Relaxed structures: Cmc21 WP2(010) on P42/mnm MgH2(100)

5 cells of WP2(010) on 6 of MgH2(100), with [10-1] along [001]; the film is strained by +2.1% and −0.5% in the plane and −0.3% along its normal. The learned potential PET-MAD placed the film on the substrate, for up to three pairs of terminations. DFT then relaxed up to 6 Å on each side of the interface, with the rest of the substrate held and the rest of the film rigid, and the same atoms of each slab alone.

The interface (108 H, 54 Mg, 60 P and 30 W atoms), relaxed in r2SCAN+rVV10:
252
Lattice="-5.9754 0 0 -2.9877 -13.4026 0 0 0 50.4" pbc="T T F"
H -7.473 -12.745 7.104
H -4.485 -12.745 7.104
H -7.473 -8.277 7.104
H -4.485 -8.277 7.104
H -4.485 -3.81 7.104
H -1.498 -3.81 7.104
Mg -5.978 -13.298 8.07
Mg -2.99 -13.298 8.07
Mg -5.978 -8.831 8.07
Mg -2.99 -8.831 8.07
Mg -5.978 -4.363 8.07
Mg -2.99 -4.363 8.07
H -7.471 -9.915 8.903
H -4.484 -9.915 8.903
H -4.484 -5.448 8.903
H -1.496 -5.448 8.903
H -4.484 -0.98 8.903
H -1.496 -0.98 8.903
H -5.975 -12.112 9.532
H -2.987 -12.112 9.532
H -5.975 -7.644 9.532
H -2.987 -7.644 9.532
H -5.975 -3.177 9.532
H -2.987 -3.177 9.532
Mg -7.467 -11.169 10.343
Mg -4.48 -11.169 10.343
Mg -7.467 -6.701 10.343
Mg -4.48 -6.701 10.343
Mg -4.48 -2.233 10.343
Mg -1.492 -2.233 10.343
H -5.974 -10.295 11.212
H -2.986 -10.295 11.212
H -5.974 -5.828 11.212
H -2.986 -5.828 11.212
H -5.974 -1.36 11.212
H -2.986 -1.36 11.212
H -7.468 -12.525 11.713
H -4.481 -12.525 11.713
H -7.468 -8.058 11.713
H -4.481 -8.058 11.713
H -4.481 -3.59 11.713
H -1.493 -3.59 11.713
Mg -5.975 -8.935 12.563
Mg -2.988 -8.935 12.563
Mg -5.975 -4.468 12.563
Mg -2.988 -4.468 12.563
Mg -2.988 0 12.563
Mg 0 0 12.563
H -7.469 -9.807 13.435
H -4.481 -9.807 13.435
H -4.481 -5.34 13.435
H -1.494 -5.34 13.435
H -4.481 -0.872 13.435
H -1.494 -0.872 13.435
H -5.975 -12.041 13.925
H -2.988 -12.041 13.925
H -5.975 -7.573 13.925
H -2.988 -7.573 13.925
H -5.975 -3.106 13.925
H -2.988 -3.106 13.925
Mg -7.469 -11.169 14.797
Mg -4.481 -11.169 14.797
Mg -4.482 -6.701 14.797
Mg -1.494 -6.701 14.797
Mg -4.481 -2.234 14.797
Mg -1.494 -2.234 14.797
H -5.975 -10.297 15.669
H -2.988 -10.297 15.669
H -5.975 -5.829 15.669
H -2.988 -5.829 15.669
H -5.975 -1.362 15.669
H -2.988 -1.362 15.669
H -7.469 -12.531 16.159
H -4.481 -12.531 16.159
H -7.469 -8.063 16.159
H -4.481 -8.063 16.159
H -4.481 -3.595 16.159
H -1.494 -3.595 16.159
Mg -5.975 -8.935 17.031
Mg -2.988 -8.935 17.031
Mg -5.975 -4.468 17.031
Mg -2.988 -4.468 17.031
Mg -2.988 0 17.031
Mg 0 0 17.031
H -7.469 -9.807 17.903
H -4.481 -9.807 17.903
H -4.481 -5.34 17.903
H -1.494 -5.34 17.903
H -4.481 -0.872 17.903
H -1.494 -0.872 17.903
H -5.975 -12.041 18.393
H -2.988 -12.041 18.393
H -5.975 -7.573 18.393
H -2.988 -7.573 18.393
H -5.975 -3.106 18.393
H -2.988 -3.106 18.393
Mg -7.469 -11.169 19.265
Mg -4.481 -11.169 19.265
Mg -4.482 -6.701 19.265
Mg -1.494 -6.701 19.265
Mg -4.481 -2.234 19.265
Mg -1.494 -2.234 19.265
H -5.975 -10.297 20.137
H -2.988 -10.297 20.137
H -5.975 -5.829 20.137
H -2.988 -5.829 20.137
H -5.975 -1.362 20.137
H -2.988 -1.362 20.137
H -7.469 -12.531 20.627
H -4.481 -12.531 20.627
H -7.469 -8.063 20.627
H -4.481 -8.063 20.627
H -4.481 -3.595 20.627
H -1.494 -3.595 20.627
Mg -5.978 -13.381 21.498
Mg -2.988 -13.364 21.504
Mg -5.986 -8.951 21.52
Mg -2.996 -8.934 21.52
Mg -5.977 -4.496 21.483
Mg -2.989 -4.506 21.472
H -4.494 -0.877 22.343
H -7.497 -9.812 22.419
H -4.489 -9.814 22.41
H -4.487 -5.329 22.368
H -1.497 -5.33 22.368
H -1.482 -0.877 22.352
H -5.996 -7.564 22.783
H -3.011 -7.538 22.837
H -5.965 -3.118 22.804
H -2.974 -3.148 22.784
H -6.02 -12.053 22.866
H -3.007 -12.022 22.891
Mg -4.446 -2.289 23.59
Mg -1.502 -2.287 23.616
Mg -7.457 -6.699 23.727
Mg -4.533 -6.702 23.729
Mg -7.486 -11.16 23.839
Mg -4.56 -11.171 23.801
H -2.984 -1.448 24.471
H -3.002 -5.83 24.591
H -6.024 -10.332 24.74
H -5.987 -5.97 24.681
H -5.935 -1.5 24.688
H -3.07 -10.444 24.809
H -4.532 -12.741 24.972
H -4.584 -8.196 24.969
H -7.565 -8.113 25.019
H -7.516 -12.75 25.056
H -1.484 -3.554 25.098
H -4.388 -3.495 25.126
Mg -3.018 -0.322 25.925
Mg -3.109 -8.845 25.964
Mg -3.003 -4.593 25.98
Mg -3.075 -13.037 26.053
Mg -6.051 -8.443 26.143
Mg -5.954 -2.835 26.082
H -5.546 -4.822 26.678
H -4.35 -1.488 27.089
H -4.761 -9.56 27.24
H -6.568 -6.965 27.332
H -2.812 -12.013 27.536
H -2.028 -4.125 27.524
P -3.347 -6.876 27.691
P -1.143 -1.365 27.72
P -5.76 -12.121 27.762
P -7.566 -9.598 27.8
P -5.132 -4.275 27.964
W -4.909 -1.973 28.829
W -5.438 -10.018 28.93
W -3.004 -4.7 28.907
W -3.642 -12.702 28.959
W -7.239 -7.399 28.953
P -7.106 -13.008 29.194
P -2.967 -10.339 29.243
P -4.712 -7.654 29.183
P -2.421 -2.296 29.18
P -6.561 -5.092 29.276
P -4.439 -3.638 30.708
P -0.261 -0.972 30.718
P -5.043 -11.691 30.755
P -6.818 -9.017 30.755
P -2.649 -6.356 30.758
W -7.526 -11.383 31.007
W -3.343 -8.697 31.018
W -5.122 -6.038 31.017
W -0.956 -3.331 30.974
W -2.762 -0.661 31.002
P -3.694 -10.858 32.212
P -5.486 -8.182 32.212
P -1.3 -5.488 32.205
P -3.096 -2.816 32.188
P -4.898 -0.143 32.194
P -6.673 -10.867 33.3
P -2.49 -8.187 33.3
P -4.282 -5.506 33.3
P -6.075 -2.825 33.3
P -1.892 -0.145 33.3
W -4.545 -11.374 34.49
W -6.338 -8.694 34.49
W -2.155 -6.013 34.49
W -3.948 -3.333 34.49
W -5.74 -0.652 34.49
P -8.037 -11.683 34.755
P -3.854 -9.003 34.755
P -5.647 -6.322 34.755
P -1.464 -3.642 34.755
P -3.257 -0.961 34.755
P -4.151 -13.022 36.294
P -5.944 -10.342 36.294
P -1.761 -7.661 36.294
P -3.554 -4.981 36.294
P -5.347 -2.3 36.294
W -6.634 -12.715 36.557
W -2.451 -10.034 36.557
W -4.244 -7.354 36.557
W -6.036 -4.673 36.557
W -1.854 -1.993 36.557
P -2.783 -12.211 37.749
P -4.576 -9.53 37.749
P -6.368 -6.85 37.749
P -2.186 -4.169 37.749
P -3.978 -1.489 37.749
P -5.756 -12.179 38.849
P -7.548 -9.499 38.849
P -3.365 -6.818 38.849
P -5.158 -4.138 38.849
P -0.975 -1.457 38.849
W -3.637 -12.726 40.078
W -5.429 -10.046 40.078
W -7.222 -7.365 40.078
W -3.039 -4.685 40.078
W -4.832 -2.004 40.078
P -7.139 -13.048 40.239
P -2.957 -10.368 40.239
P -4.749 -7.687 40.239
P -6.542 -5.007 40.239
P -2.359 -2.326 40.239
P -5.024 -11.678 42.002
W -7.539 -11.392 41.955
P -6.817 -8.997 42.002
W -3.356 -8.712 41.955
P -2.634 -6.316 42.002
W -5.149 -6.031 41.955
P -4.426 -3.636 42.002
W -0.966 -3.351 41.955
P -0.244 -0.956 42.002
W -2.758 -0.67 41.955
P -3.527 -10.745 43.354
P -5.32 -8.065 43.354
P -7.112 -5.384 43.354
P -2.93 -2.704 43.354
P -4.722 -0.023 43.354

The strained slab of Cmc21 WP2(010) alone (60 P and 30 W atoms), relaxed in r2SCAN+rVV10:
90
Lattice="-5.9754 0 0 -2.9877 -13.4026 0 0 0 28.8" pbc="T T F"
P -5.71 -12.162 6.566
P -7.502 -9.482 6.566
P -3.32 -6.801 6.566
P -5.112 -4.121 6.566
P -0.929 -1.44 6.566
W -3.712 -12.768 7.903
W -5.505 -10.088 7.903
W -7.297 -7.407 7.903
W -3.114 -4.727 7.903
W -4.907 -2.046 7.903
P -7.149 -13.051 8.008
P -2.966 -10.37 8.008
P -4.759 -7.69 8.008
P -6.552 -5.009 8.008
P -2.369 -2.329 8.008
P -5.065 -11.719 9.657
P -6.858 -9.038 9.657
P -2.675 -6.358 9.657
P -4.468 -3.677 9.657
P -0.285 -0.997 9.657
W -7.56 -11.409 9.857
W -3.377 -8.728 9.857
W -5.169 -6.048 9.857
W -0.987 -3.367 9.857
W -2.779 -0.686 9.857
P -3.714 -10.877 11.085
P -5.506 -8.197 11.085
P -1.324 -5.516 11.085
P -3.116 -2.836 11.085
P -4.909 -0.155 11.085
P -6.719 -10.902 12.178
P -2.537 -8.222 12.178
P -4.329 -5.541 12.178
P -6.122 -2.861 12.178
P -1.939 -0.18 12.178
W -4.592 -11.41 13.369
W -6.385 -8.729 13.369
W -2.202 -6.048 13.369
W -3.994 -3.368 13.369
W -5.787 -0.688 13.369
P -8.084 -11.719 13.633
P -3.901 -9.038 13.633
P -5.694 -6.358 13.633
P -1.511 -3.677 13.633
P -3.304 -0.997 13.633
P -4.198 -13.058 15.172
P -5.991 -10.377 15.172
P -1.808 -7.697 15.172
P -3.601 -5.016 15.172
P -5.393 -2.336 15.172
W -6.681 -12.751 15.435
W -2.498 -10.07 15.435
W -4.29 -7.389 15.435
W -6.083 -4.709 15.435
W -1.9 -2.028 15.435
P -2.83 -12.246 16.627
P -4.622 -9.566 16.627
P -6.415 -6.885 16.627
P -2.232 -4.205 16.627
P -4.025 -1.524 16.627
P -5.802 -12.215 17.728
P -7.595 -9.534 17.728
P -3.412 -6.854 17.728
P -5.205 -4.173 17.728
P -1.022 -1.493 17.728
W -3.683 -12.762 18.956
W -5.476 -10.081 18.956
W -7.269 -7.401 18.956
W -3.086 -4.72 18.956
W -4.878 -2.04 18.956
P -7.186 -13.084 19.117
P -3.003 -10.403 19.117
P -4.796 -7.723 19.117
P -6.588 -5.042 19.117
P -2.406 -2.362 19.117
W -7.585 -11.428 20.833
W -3.403 -8.747 20.833
W -5.195 -6.067 20.833
W -1.012 -3.386 20.833
W -2.805 -0.706 20.833
P -5.071 -11.713 20.88
P -6.863 -9.032 20.88
P -2.68 -6.352 20.88
P -4.473 -3.671 20.88
P -0.29 -0.991 20.88
P -3.574 -10.781 22.232
P -5.366 -8.1 22.232
P -7.159 -5.42 22.232
P -2.976 -2.739 22.232
P -4.769 -0.059 22.232
